Relaxed surfaces of Ca3Cd2As2Se2 (R-3m)

Miller indices refer to the conventional cell with roughly a = 4.3 Å, c = 42.2 Å. A slab's termination, or an adsorbate's site, needn't be the most stable one. Unless it was free, the lattice is the bulk crystal's, which may come from another functional.

A (10-17) slab (8 As, 12 Ca, 8 Cd and 8 Se atoms), relaxed in r2SCAN+rVV10:
36
Lattice="4.3057 0 0 -2.1528 16.4058 0 0 0 26.5592" pbc="T T F"
Cd 0 6.787 7.821
As 2.152 8.302 7.815
Ca 0.001 10.415 8.318
Se 2.155 12.47 8.444
As 0.001 4.263 8.717
Se -0.001 0.144 8.766
Ca 0 14.493 8.763
Ca 2.152 2.156 8.943
Cd 2.153 5.57 9.586
Cd 2.153 8.631 10.492
As -0.001 10.123 11.226
Ca 2.154 12.241 11.404
Se 0.001 14.331 11.648
Ca 0 0.003 11.729
Se 2.153 2.091 11.857
Ca 0 4.17 11.945
As 2.154 6.28 12.135
Cd 0.001 7.755 12.694
Cd -0.001 10.628 13.866
As 2.152 12.103 14.425
Ca 0 14.213 14.614
Se 2.153 16.293 14.703
Ca 2.152 1.975 14.831
Se -0.001 4.052 14.912
Ca 2.152 6.142 15.156
As 0.001 8.261 15.333
Cd 2.153 9.753 16.067
Cd 2.153 12.813 16.973
Ca 2.154 16.227 17.616
Se 2.154 1.833 17.793
Ca 0 3.89 17.796
As -0.001 14.121 17.842
Se 2.151 5.914 18.115
Ca -0.001 7.969 18.241
As 2.153 10.082 18.745
Cd 0 11.596 18.738

A (0001) slab (2 As, 3 Ca, 2 Cd and 2 Se atoms), relaxed in r2SCAN+rVV10:
9
Lattice="4.3057 0 0 -2.1528 3.7288 0 0 0 27.0398" pbc="T T F"
Cd 0 0 7.713
As 0 2.486 8.4
Ca 2.153 1.243 10.192
Se 0 0 11.855
Ca 0 2.486 13.52
Se 2.153 1.243 15.185
Ca 0 0 16.848
As 0 2.486 18.639
Cd 2.153 1.243 19.326

A (1 0 -1 10) slab (8 As, 12 Ca, 8 Cd and 8 Se atoms), relaxed in r2SCAN+rVV10:
36
Lattice="4.3057 0 0 0 18.6532 0 0 0 24.5218" pbc="T T F"
As 0 3.58 7.274
Cd 2.153 4.919 7.654
Ca 2.153 1.596 7.776
Se 0 18.208 8.017
As 0 10.075 8.439
Se 0 14.208 8.422
Ca 2.153 16.265 8.385
Cd 2.153 8.598 8.579
Ca 2.153 12.227 8.603
As 2.153 6.302 9.988
Ca 0 4.058 10.281
Cd 0 7.733 10.558
Se 2.153 2.056 10.683
Ca 0 0.004 10.933
Cd 0 10.813 11.058
Se 2.153 16.569 11.283
Ca 0 14.522 11.368
As 2.153 12.372 11.531
As 0 8.766 12.991
Se 0 4.569 13.238
Ca 2.153 6.615 13.154
Cd 2.153 10.325 13.464
Ca 2.153 2.481 13.589
Se 0 0.428 13.839
Cd 2.153 13.404 13.964
Ca 2.153 17.08 14.241
As 0 14.836 14.534
Ca 0 8.911 15.919
Cd 0 12.54 15.942
Ca 0 4.873 16.137
Se 2.153 6.93 16.099
As 2.153 11.063 16.083
Se 2.153 2.93 16.505
Ca 0 0.889 16.746
Cd 0 16.218 16.868
As 2.153 17.558 17.248
